Relaxed structures: amorphous SiO2/HfO2 with an oxide layer of 75% Tb and 25% Te

Each slab has the added oxide between SiO2 below and HfO2 above. Learned potentials melted, quenched and relaxed it. DFT then relaxed only its middle, for up to 12 steps.

A slab (Hf24O109Si24Tb6Te2), relaxed in r2SCAN:
165
Lattice="10.5 0 0 0 10.5 0 0 0 30" pbc="T T F"
O 1.498 8.148 5.42
O 4.139 8.991 5.55
O 9.318 9.075 5.522
O 3.448 6.298 5.84
O 6.758 9.815 5.789
Si 2.994 7.885 6.023
Si 0.307 8.926 6.211
O 0.81 10.486 6.314
Si 8.231 9.89 6.448
Si 5.265 9.789 6.476
O 5.073 0.924 6.65
O 8.931 0.849 6.839
O 4.364 3.748 6.88
O 0.397 2.699 7.092
Si 3.603 5.219 7.101
Si 0.012 1.104 7.202
Si 4.455 2.186 7.487
O 2.082 4.79 7.531
O 2.825 8.132 7.631
O 10.45 8.149 7.629
O 2.952 1.601 7.685
O 5.263 8.869 7.853
O 8.076 9.159 7.881
Si 1.056 3.74 8.201
O 4.382 6.175 8.208
O 8.307 6.559 8.3
Si 4.171 7.804 8.489
Si 9.045 8.014 8.459
O 0.596 0.721 8.701
O 5.297 2.321 8.886
Si 2.056 1.378 9.019
O 6.665 4.502 9.001
O 10.365 4.466 9.007
O 8.286 2.69 9.447
O 1.812 2.932 9.42
Si 7.523 5.775 9.506
Si 6.664 2.986 9.557
O 3.922 8.186 9.995
O 9.361 8.3 10.037
O 2.794 0.502 10.122
Si 9.374 3.769 10.158
O 6.549 6.82 10.294
O 8.539 5.121 10.59
O 6.392 2.701 11.133
O 10.026 3.105 11.452
Si 9.121 8.932 11.515
Si 3.662 8.013 11.557
Si 2.946 0.45 11.734
O 2.838 6.63 11.788
Si 6.543 7.426 11.795
O 9.524 10.442 11.769
O 4.264 3.833 11.926
O 7.549 8.665 11.902
O 4.412 1.098 12.041
O 2.923 9.346 12.129
Si 5.199 2.49 12.184
O 5.109 7.969 12.258
O 1.839 1.257 12.524
O 9.892 7.996 12.652
Te 2.985 4.933 12.809
O 6.885 6.192 12.807
Tb 10.291 1.559 12.895
O 5.88 2.392 13.652
O 4.211 5.798 13.878
O 7.764 4.101 14.249
Si 7.407 5.687 14.205
Si 9.609 7.971 14.231
O 3.203 3.582 14.545
O 8.708 6.614 14.63
O 8.184 1.521 14.747
O 8.795 9.305 14.692
Si 7.013 2.73 14.751
O 0.596 7.54 14.883
O 1.043 10.09 14.919
Te 2.285 8.583 15.058
O 0.775 2.339 15.381
Si 8.259 0.062 15.626
Si 2.277 2.872 15.648
O 6.501 5.934 15.58
Tb 4.258 5.237 15.966
O 6.169 2.899 16.139
O 2.769 6.854 16.051
O 2.966 1.501 16.246
O 6.764 10.325 16.153
O 9.468 0.239 16.732
Hf 1.004 0.601 16.684
Tb 5.067 1.04 16.834
O 2.412 4.047 16.823
O 9.46 4.85 16.823
O 2.451 9.354 16.829
Tb 0.786 6.133 16.865
O 9.518 7.511 16.948
Hf 8.064 6.22 16.963
O 0.97 2.233 18.369
O 7.45 7.507 18.489
O 4.418 2.367 18.588
O 4.379 4.906 18.589
O 7.557 5.001 18.623
O 1.057 7.543 18.593
O 0.935 10.197 18.614
O 4.489 10.231 18.628
O 7.619 2.354 18.683
Tb 9.535 3.573 18.704
O 4.343 7.672 18.707
Tb 9.487 8.918 18.653
O 0.944 4.925 18.809
O 7.602 10.105 18.88
Hf 2.575 3.587 18.951
Hf 2.625 8.781 18.982
Hf 6.06 3.545 19.142
Hf 6.027 8.819 19.204
Hf 0.778 0.976 20.23
Hf 4.298 6.223 20.243
O 9.508 7.338 20.243
Hf 4.308 0.99 20.295
Hf 7.857 1.008 20.271
Hf 7.809 6.233 20.297
Hf 0.778 6.285 20.292
O 2.561 2.114 20.392
O 9.618 2.081 20.355
O 2.584 7.354 20.523
O 6.014 2.119 20.596
O 6.059 7.363 20.62
O 2.628 10.053 20.63
O 2.672 4.794 20.663
O 6.038 4.818 20.721
O 9.481 4.865 20.667
O 9.621 10.12 20.693
O 5.938 10.075 20.788
O 0.813 0.728 22.38
O 4.298 0.721 22.375
O 7.817 0.723 22.38
O 0.814 5.978 22.375
O 4.314 5.973 22.378
O 7.796 5.976 22.38
O 4.307 3.444 22.561
O 0.808 3.454 22.577
O 7.802 3.45 22.567
O 0.813 8.7 22.567
O 4.311 8.697 22.569
O 7.814 8.7 22.577
Hf 2.56 4.568 22.858
Hf 6.053 4.57 22.862
Hf 9.555 4.565 22.86
Hf 2.561 9.818 22.86
Hf 6.06 9.811 22.859
Hf 9.564 9.819 22.866
Hf 0.809 1.982 23.964
Hf 4.305 1.981 23.956
Hf 7.805 1.984 23.958
Hf 0.812 7.234 23.958
Hf 4.31 7.23 23.962
Hf 7.809 7.229 23.964
O 2.557 0.69 24.336
O 6.055 0.69 24.322
O 9.562 0.691 24.337
O 2.562 5.94 24.33
O 6.055 5.938 24.34
O 9.558 5.94 24.326
O 2.562 3.132 24.387
O 6.052 3.13 24.387
O 9.551 3.131 24.386
O 2.56 8.382 24.388
O 6.059 8.38 24.389
O 9.565 8.38 24.389

A slab (Hf24O109Si24Tb6Te2), relaxed in r2SCAN:
165
Lattice="10.5 0 0 0 10.5 0 0 0 30" pbc="T T F"
O 9.98 6.447 5.443
O 8.835 9.25 5.463
O 1.002 4.284 5.789
O 8.344 1.584 5.87
Si 9.176 7.733 6.081
O 4.013 0.08 6.244
O 3.7 4.014 6.206
O 8.813 4.104 6.184
O 5.351 8.254 6.237
O 2.123 1.965 6.31
Si 10.143 5.045 6.283
O 7.734 7.048 6.273
Si 8.335 0.041 6.392
O 6.27 3.27 6.455
Si 2.203 3.553 6.615
Si 7.845 2.907 6.705
O 1.362 9.98 6.668
O 6.756 10.362 6.732
O 5.545 5.747 6.825
Si 2.582 0.539 6.897
Si 5.262 9.753 6.861
Si 5.084 4.227 7.023
Si 6.294 7.138 6.954
O 10.095 8.07 7.378
O 9.394 0.018 7.648
Si 0.196 9.522 7.733
O 10.331 5.324 7.886
O 1.98 3.914 8.203
O 7.871 2.614 8.32
O 4.989 9.603 8.448
O 2.798 0.661 8.496
O 6.611 7.559 8.502
O 4.756 4.007 8.592
Si 0.583 4.335 8.932
O 10.26 2.956 9.105
O 0.914 9.46 9.182
Si 5.626 8.511 9.466
Si 8.809 2.428 9.582
Si 2.048 0.036 9.774
O 4.389 7.68 10.133
Si 4.823 4.323 10.188
O 9.127 0.994 10.278
O 0.722 4.865 10.434
O 3.393 5.076 10.499
O 1.239 1.174 10.553
O 6.443 9.31 10.614
O 7.919 3.231 10.671
O 5.642 5.6 10.91
O 3.138 10.086 10.87
O 5.33 3.045 11.06
Si 4.173 6.398 11.115
Si 10.354 1.165 11.349
Si 6.795 2.741 11.725
O 10.243 2.673 11.949
Si 0.361 4.206 11.879
O 6.814 1.15 12.045
Si 6.463 10.029 12.092
O 9.507 5.14 12.232
O 3.493 6.79 12.51
Si 3.342 10.193 12.492
O 10.269 10.48 12.453
O 4.946 9.948 12.735
O 1.504 4.256 12.956
O 7.593 9.276 12.958
O 7.242 3.628 13.05
Tb 9.236 7.694 13.118
O 2.398 9.041 13.101
O 2.823 1.066 13.217
Si 8.439 4.717 13.396
O 0.911 6.899 13.614
Si 2.448 7.501 13.607
O 7.827 6.145 13.88
Te 9.502 0.347 14.309
O 9.312 4.235 14.682
O 9.737 9.037 14.723
Si 2.328 1.239 14.795
Tb 0.961 4.879 14.901
O 0.657 1.033 14.959
O 3.053 7.395 15.078
O 2.54 2.795 15.324
O 3.063 0.136 15.668
Te 6.514 1.225 15.744
Tb 7.446 4.854 16.117
O 8.331 0.157 16.167
O 7.67 2.622 16.22
Tb 3.934 8.786 16.512
O 5.227 4.875 16.617
O 5.066 2.107 16.708
O 2.087 5.064 16.763
O 8.72 6.518 16.832
O 5.756 7.474 16.764
Hf 3.651 3.684 16.859
Tb 7.681 8.503 16.907
O 5.933 10.286 16.989
Tb 8.965 1.071 18.279
O 7.358 4.749 18.321
Hf 5.378 6.129 18.335
O 3.573 7.452 18.389
O 3.441 10.182 18.447
O 0.39 2.217 18.492
O 3.43 2.358 18.54
O 0.046 4.842 18.516
O 3.682 4.913 18.601
O 0.259 7.346 18.576
Hf 5.158 1.033 18.683
O 6.961 1.938 18.743
Hf 1.803 5.923 18.677
O 7.127 7.205 18.828
O 8.063 9.632 18.839
O 0.182 10.152 18.797
Hf 8.976 6.11 18.863
Hf 1.808 0.83 19.084
O 5.451 9.896 19.921
Hf 0.102 3.475 20.084
Hf 7.18 3.498 20.054
Hf 0.328 8.624 20.105
Hf 3.659 8.714 20.066
Hf 3.709 3.622 20.215
O 5.51 4.652 20.157
Hf 7.025 8.624 20.191
O 1.863 4.635 20.264
O 8.858 4.681 20.382
O 5.171 2.09 20.539
O 8.957 2.109 20.489
O 1.963 7.345 20.505
O 1.987 9.877 20.515
O 1.881 2.114 20.635
O 5.28 7.423 20.559
O 8.986 7.578 20.558
O 0.138 3.293 22.231
O 3.636 3.292 22.235
O 7.141 3.296 22.237
O 0.143 8.542 22.244
O 3.652 8.546 22.242
O 7.147 8.547 22.247
O 0.143 0.768 22.426
O 3.643 0.77 22.432
O 7.143 0.773 22.438
O 0.143 6.022 22.43
O 3.643 6.022 22.43
O 7.142 6.023 22.437
Hf 1.892 1.887 22.716
Hf 5.392 1.888 22.723
Hf 8.894 1.888 22.72
Hf 1.893 7.138 22.724
Hf 5.394 7.139 22.729
Hf 8.894 7.141 22.73
Hf 0.141 4.551 23.814
Hf 3.639 4.552 23.816
Hf 7.141 4.553 23.821
Hf 0.145 9.806 23.822
Hf 3.644 9.804 23.824
Hf 7.144 9.805 23.828
O 1.891 0.455 24.247
O 8.898 0.456 24.249
O 1.889 3.262 24.185
O 5.39 3.262 24.19
O 8.892 3.264 24.188
O 1.892 5.702 24.245
O 8.894 5.703 24.25
O 1.896 8.513 24.193
O 5.395 8.515 24.198
O 8.895 8.514 24.201
O 5.391 0.455 24.252
O 5.388 5.702 24.252

A slab (Hf24O109Si24Tb6Te2), relaxed in r2SCAN:
165
Lattice="10.5 0 0 0 10.5 0 0 0 29" pbc="T T F"
O 6.786 10.088 5.097
O 1.712 0.873 5.226
O 9.535 0.22 5.302
O 4.285 0.281 5.29
O 4.627 8.132 5.357
O 3.583 2.873 5.649
O 4.343 5.45 5.604
O 7.779 2.079 5.657
O 2.183 6.984 5.672
Si 5.308 9.598 5.708
Si 8.001 0.454 5.835
Si 3.167 1.306 5.858
Si 0.483 0.132 6.037
O 9.868 6.897 5.981
Si 3.774 6.914 6.068
O 8.024 4.979 6.248
O 0.832 9.074 6.311
Si 4.42 4.039 6.432
Si 0.841 7.464 6.46
Si 7.532 3.424 6.58
O 5.934 3.531 6.639
Si 8.569 6.41 6.871
O 7.524 7.674 7.113
O 5.565 9.463 7.305
O 7.997 10.326 7.364
O 0.487 0.898 7.484
O 3.092 1.121 7.463
O 3.866 6.94 7.713
O 8.294 2.97 7.932
O 3.903 4.361 7.946
Si 7.041 9.083 7.866
O 1.005 6.893 7.984
Si 1.804 0.98 8.429
O 9.058 6.115 8.381
Si 3.947 5.738 8.819
Si 0.038 6.124 9.021
O 2.196 10.085 9.216
Si 7.847 2.78 9.486
O 0.523 4.739 9.541
O 7 8.878 9.471
O 1.64 2.065 9.636
O 6.232 2.761 9.584
O 5.255 5.34 9.701
O 8.692 1.4 9.891
O 2.842 6.209 9.891
O 4.729 9.614 10.27
Si 5.311 3.839 10.417
O 0.364 7.255 10.354
O 3.884 3.101 10.494
O 8.337 3.899 10.525
Si 3.157 9.85 10.514
Si 6.196 9.249 10.884
Si 2.658 2.211 11.01
Tb 10.444 3.322 11.032
Si 2.016 7.051 10.951
O 9.524 9.524 11.117
Si 8.639 0.41 11.201
O 8.348 7.057 11.175
O 2.55 8.526 11.243
O 7.083 0.033 11.448
O 3.068 0.692 11.408
Si 9.618 7.925 11.434
O 5.826 4.177 11.882
O 1.758 2.894 12.096
O 6.017 8.313 12.188
O 9.317 1.372 12.326
Tb 7.669 5.302 12.343
O 1.867 6.161 12.264
O 9.964 4.982 12.493
O 10.327 7.585 12.867
Si 0.478 6.075 13.114
O 7.329 3.16 13.706
Te 5.412 2.919 13.861
Hf 8.942 1.944 14.238
O 7.278 6.444 14.24
Hf 5.953 8.181 14.271
O 4.92 4.589 14.441
O 0.902 5.702 14.624
O 5.223 9.996 14.784
O 9.718 3.56 14.914
O 4.273 7.557 14.997
O 7.875 0.597 15.175
O 0.016 0.901 15.185
O 1.58 3.089 15.163
O 2.694 0.608 15.318
O 5.613 2.277 15.634
Si 0.509 4.339 15.617
Si 1.459 1.564 15.697
O 9.65 7.621 15.779
O 1.441 8.637 15.844
O 7.208 8.453 15.937
Hf 3.291 9.303 16.026
Hf 8.103 6.415 16.112
Hf 6.155 0.474 16.301
Tb 4.216 5.588 16.255
Tb 9.348 9.676 16.25
O 9.806 5.271 16.548
Hf 0.887 6.899 16.699
O 1.664 4.883 16.814
O 6.135 6.372 17.083
O 1.26 1.763 17.334
O 5.098 9.482 17.301
O 2.977 7.154 17.35
O 7.583 10.322 17.713
O 2.713 10.111 17.824
O 4.157 3.966 17.862
O 7.219 3.446 17.983
O 8.363 7.173 18.098
Hf 6.45 8.137 18.112
O 5.257 1.402 18.187
O 10.082 9.764 18.407
O 0.663 7.136 18.678
Tb 1.843 3.67 18.789
Hf 1.204 0.389 18.858
Te 5.55 3.145 18.858
O 9.975 1.716 19.345
O 10.277 4.625 19.263
O 4.792 7.995 19.306
Hf 2.869 7.216 19.362
Tb 4.229 10.234 19.422
Hf 8.531 0.076 19.452
Hf 8.72 3.377 19.492
Hf 9.43 6.473 19.583
O 2.366 1.657 19.899
O 7.469 8.872 19.926
O 7.458 1.744 20.012
O 7.851 5.209 20.007
O 2.444 5.376 19.967
O 2.232 9.017 20.01
O 3.608 0.016 21.615
O 8.857 0.014 21.613
O 3.608 3.519 21.616
O 8.859 3.515 21.612
O 3.609 7.018 21.615
O 8.858 7.014 21.613
O 1.08 0.017 21.811
O 6.329 0.015 21.808
O 1.08 3.515 21.811
O 6.331 3.514 21.81
O 1.08 7.017 21.81
O 6.329 7.015 21.808
Hf 2.192 1.766 22.099
Hf 7.442 1.765 22.095
Hf 2.193 5.268 22.099
Hf 7.444 5.265 22.095
Hf 2.194 8.767 22.098
Hf 7.442 8.766 22.096
Hf 4.857 0.014 23.2
Hf 10.107 0.014 23.2
Hf 4.857 3.515 23.2
Hf 10.105 3.514 23.199
Hf 4.856 7.014 23.199
Hf 10.105 7.014 23.198
O 0.751 1.764 23.623
O 3.559 1.768 23.573
O 6.001 1.765 23.622
O 8.808 1.768 23.57
O 0.75 5.265 23.621
O 3.559 5.272 23.575
O 6.001 5.264 23.621
O 8.809 5.267 23.572
O 0.751 8.765 23.623
O 3.559 8.768 23.574
O 6.002 8.764 23.619
O 8.809 8.766 23.571

A slab (Hf24O109Si24Tb6Te2), relaxed in r2SCAN:
165
Lattice="10.5 0 0 0 10.5 0 0 0 29" pbc="T T F"
O 7.659 10.104 5.144
O 9.969 1.146 5.242
O 10.209 9.089 5.154
O 5.078 9.391 5.219
O 5.818 1.536 5.259
O 4.571 6.675 5.335
O 2.568 8.235 5.354
O 1.618 2.688 5.505
Si 6.171 0 5.72
O 4.926 4.071 5.706
O 2.42 5.132 5.746
Si 9.177 10.267 5.675
Si 4.148 8.184 5.808
O 7.561 3.459 5.894
Si 1.2 8.951 5.868
O 1.77 10.483 5.88
Si 0.911 1.338 6.011
Si 6.017 2.934 6.098
Si 4.015 5.354 6.123
Si 1.333 4.062 6.339
O 10.188 4.301 6.346
Si 8.727 3.839 6.983
O 0.701 8.116 7.172
O 9.097 10.41 7.314
O 6.209 0.022 7.35
O 4.386 8.223 7.431
O 0.667 1.459 7.61
O 5.759 2.565 7.669
O 4.184 5.686 7.732
O 8.077 5.046 7.844
O 1.819 3.884 7.861
O 8.884 2.545 7.956
Si 9.695 1.157 8.2
Si 5.887 1.155 8.46
Si 4.749 7.035 8.492
O 1.497 6.279 8.65
O 4.359 0.349 8.744
O 6.361 6.863 8.701
Si 0.97 7.788 8.707
Si 7.655 6.006 9.046
O 2.132 8.986 8.971
Si 1.657 4.768 9.211
O 8.789 7.119 9.298
Si 3.646 9.558 9.431
O 9.737 0.8 9.758
O 4.22 7.927 9.765
O 6.473 1.249 9.966
O 0.366 4.421 10.13
O 3.018 4.709 10.083
O 0.359 7.845 10.208
O 7.505 5.315 10.473
Si 9.312 7.705 10.707
O 3.446 9.991 10.95
O 5.829 3.491 10.995
O 8.822 9.197 10.956
Si 9.856 10.466 11.162
Si 5.939 1.926 11.421
O 5.058 5.796 11.515
Si 0.18 3.664 11.594
Si 6.436 4.869 11.585
Tb 2.218 8.343 11.575
O 0.85 10.088 11.559
O 9.152 3.125 11.706
O 1.323 2.58 11.763
Te 3.524 4.717 11.948
O 4.552 1.565 12.075
O 9.277 6.842 12.05
O 2.638 6.294 12.364
O 9.289 0.663 12.478
Tb 2.585 0.865 12.586
O 7.054 1.838 12.602
O 0.251 4.79 12.803
Si 8.639 2.082 12.857
O 6.931 4.901 13.077
Si 10.027 6.143 13.339
O 2.792 9.133 13.463
O 0.629 7.123 14.01
O 2.427 2.487 14.283
O 9.117 2.409 14.35
O 3.854 4.893 14.435
Tb 2.915 7.264 14.531
O 9.015 5.98 14.601
Tb 6.756 5.985 14.936
Si 3.197 3.598 15.135
O 5.055 7.567 15.068
Tb 0.348 2.41 15.669
O 5.64 0.434 15.79
Te 6.189 2.337 15.781
O 1.365 0.576 16.07
O 4.343 2.863 16.152
O 2.026 4.035 16.224
O 7.025 4.191 16.155
Tb 10.226 7.16 16.166
O 7.444 7.82 16.184
Hf 5.722 9.018 16.211
O 1.843 7.805 16.38
O 3.994 9.175 17.45
Hf 2.571 0.38 17.533
O 9.492 2.902 17.518
O 6.494 2.338 17.718
O 9.55 8.644 17.69
O 8.988 5.886 17.777
O 1.076 5.906 17.987
O 3.651 5.909 17.986
O 6.474 5.916 18.049
Hf 7.804 4.181 18.089
O 6.541 9.243 18.074
Hf 2.417 4.265 18.232
O 1.697 2.2 18.274
Hf 2.488 7.595 18.255
Hf 7.746 7.58 18.285
O 1.651 9.608 18.675
O 4.07 0.779 19.036
Hf 10.392 2.504 19.3
O 4.052 3.857 19.354
Hf 5.381 2.254 19.497
Hf 5.098 5.88 19.472
Hf 10.253 5.858 19.544
Hf 10.314 9.19 19.455
Hf 5.153 9.45 19.469
O 9.958 0.624 19.604
O 9.157 4.119 19.723
O 4.004 7.727 19.678
O 6.55 4.038 19.855
O 1.225 4.175 19.916
O 1.189 7.515 19.942
O 9.093 7.529 19.894
O 6.463 7.578 19.985
O 6.42 0.578 20.055
O 0.087 2.332 21.606
O 5.337 2.334 21.61
O 0.092 5.835 21.609
O 5.34 5.833 21.609
O 0.089 9.337 21.609
O 5.34 9.336 21.611
O 2.615 2.334 21.808
O 7.866 2.333 21.806
O 2.619 5.832 21.807
O 7.868 5.834 21.804
O 2.618 9.334 21.807
O 7.867 9.334 21.813
Hf 1.504 0.583 22.092
Hf 6.755 0.584 22.096
Hf 1.505 4.084 22.093
Hf 6.754 4.083 22.093
Hf 1.506 7.583 22.093
Hf 6.756 7.583 22.095
Hf 4.09 2.333 23.197
Hf 9.341 2.332 23.194
Hf 4.092 5.832 23.196
Hf 9.341 5.832 23.194
Hf 4.092 9.334 23.196
Hf 9.344 9.332 23.197
O 0.14 0.584 23.566
O 2.947 0.584 23.619
O 5.388 0.585 23.568
O 8.198 0.585 23.621
O 0.137 4.083 23.564
O 2.945 4.084 23.622
O 5.387 4.082 23.566
O 8.196 4.083 23.617
O 0.139 7.585 23.565
O 2.948 7.584 23.618
O 5.389 7.582 23.567
O 8.198 7.581 23.62

A slab (Hf24O109Si24Tb6Te2), relaxed in r2SCAN:
165
Lattice="10.5 0 0 0 10.5 0 0 0 30" pbc="T T F"
O 7.376 3.233 5.233
O 6.539 0.26 5.642
Si 7.037 1.801 6.019
O 9.09 5.178 6.134
O 6.461 5.6 6.188
Si 7.638 4.477 6.274
O 8.537 1.467 6.546
O 4.227 7.091 6.647
O 10.352 9.984 6.603
O 6.605 8.215 6.706
O 0.634 2.072 6.827
O 5.668 2.308 6.758
O 10.481 7.232 6.862
Si 6.073 9.755 6.858
Si 5.798 6.813 7.017
O 4.453 9.65 6.995
Si 9.944 0.983 7.133
O 2.06 8.692 7.128
O 3.15 3.108 7.224
O 0.946 4.693 7.235
Si 10.15 5.696 7.259
Si 0.469 8.68 7.379
Si 3.575 8.362 7.465
Si 1.544 3.213 7.564
O 7.687 3.846 7.772
Si 4.573 2.698 7.884
O 6.627 10.364 8.274
O 5.784 6.479 8.624
O 9.738 0.863 8.733
O 4.537 1.378 8.84
O 5.279 3.87 8.799
O 9.519 5.755 8.752
O 0.088 8.867 8.961
O 3.736 7.984 9.054
O 1.504 2.949 9.152
Si 6.876 3.673 9.157
Si 5.978 0.838 9.406
O 6.99 2.114 9.627
Si 4.78 7.001 9.806
Si 10.335 10.241 9.776
O 1.217 0.44 10.239
O 7.478 4.769 10.18
Si 8.877 5.633 10.229
Si 1.719 1.97 10.458
O 4.101 5.732 10.565
O 5.566 0.3 10.863
O 8.665 7.111 10.863
O 3.219 1.763 11.047
O 5.3 7.96 11.034
O 9.471 9.717 11.033
O 9.889 4.754 11.105
O 0.845 2.625 11.627
Si 4.284 0.78 11.772
Si 9.037 8.364 11.862
Si 4.076 5.714 12.197
O 3.603 9.822 12.158
Si 10.403 3.756 12.258
Si 4.395 8.412 12.326
O 3.379 7.169 12.632
O 7.65 8.867 12.564
O 3.194 4.475 12.752
O 5.519 5.663 12.868
O 9.184 2.945 12.993
O 10.046 7.901 13.018
O 4.817 1.531 13.08
O 0.624 4.635 13.381
O 5.315 8.568 13.674
Si 6.846 9.061 13.916
O 2.224 2.46 14.248
Si 2.977 3.909 14.238
O 8.62 5.119 14.418
Tb 10.473 6.342 14.447
Si 8.733 3.458 14.467
O 6.841 0.047 14.57
O 7.124 3.108 14.63
Tb 6.454 5.339 14.7
Hf 5.692 1.69 14.886
Te 2.082 0.721 14.951
O 4.451 3.749 15.029
O 7.453 8.085 15.121
O 2.235 4.886 15.323
O 3.869 0.293 15.366
O 9.649 2.976 15.679
O 5.586 5.828 16.633
O 1.613 1.033 16.692
O 10.197 6.116 16.684
Te 7.859 9.284 16.721
O 5.956 1.671 16.843
Hf 3.769 4.976 16.827
Tb 0.642 4.012 16.87
Tb 3.963 8.947 16.938
O 2.891 6.779 17.011
O 6.07 9.299 17.194
O 2.78 3.314 17.564
O 8.131 7.798 17.818
O 3.944 0.173 18.439
Hf 9.793 6.707 18.606
O 0.957 8.023 18.645
O 8.005 0.007 18.68
Hf 6.095 1.269 18.74
O 0.382 2.806 18.698
Hf 2.425 1.575 18.793
O 8.137 5.408 18.829
Tb 6.157 6.526 18.766
O 4.252 7.903 18.788
O 4.146 5.296 18.856
O 0.914 5.37 18.854
O 0.706 0.329 18.975
O 7.632 2.555 19.235
Hf 2.527 6.799 19.174
Hf 9.489 1.477 19.385
O 4.805 2.518 19.496
O 9.493 8.193 20.191
O 6.387 8.053 20.322
O 2.425 2.916 20.372
Hf 0.763 4.084 20.445
Hf 7.998 4.216 20.419
Hf 0.84 9.336 20.355
Tb 4.304 9.403 20.372
Hf 4.152 4.086 20.465
Hf 7.835 9.31 20.465
O 6.189 0.252 20.712
O 6.087 5.046 20.728
O 2.443 8.12 20.683
O 2.485 0.255 20.815
O 9.594 2.893 20.831
O 9.535 0.193 20.935
O 2.535 5.432 20.891
O 9.647 5.457 20.875
O 0.827 4.287 22.548
O 4.321 4.288 22.547
O 7.824 4.292 22.542
O 0.822 9.538 22.545
O 4.33 9.539 22.543
O 7.821 9.54 22.545
O 0.823 1.563 22.745
O 4.327 1.563 22.738
O 7.824 1.568 22.73
O 0.827 6.813 22.74
O 4.324 6.815 22.736
O 7.824 6.816 22.738
Hf 6.076 0.448 23.027
Hf 2.574 0.451 23.028
Hf 9.572 0.45 23.029
Hf 2.575 5.698 23.033
Hf 6.073 5.7 23.028
Hf 9.574 5.702 23.028
Hf 0.824 3.036 24.132
Hf 4.326 3.033 24.13
Hf 7.824 3.034 24.124
Hf 0.824 8.284 24.128
Hf 4.326 8.284 24.128
Hf 7.823 8.285 24.129
O 2.574 4.326 24.506
O 6.073 4.325 24.498
O 9.572 4.328 24.499
O 2.574 9.577 24.497
O 6.074 9.577 24.503
O 9.569 9.578 24.5
O 2.576 1.885 24.556
O 6.079 1.883 24.553
O 9.569 1.887 24.555
O 2.576 7.137 24.556
O 6.073 7.134 24.555
O 9.574 7.136 24.554
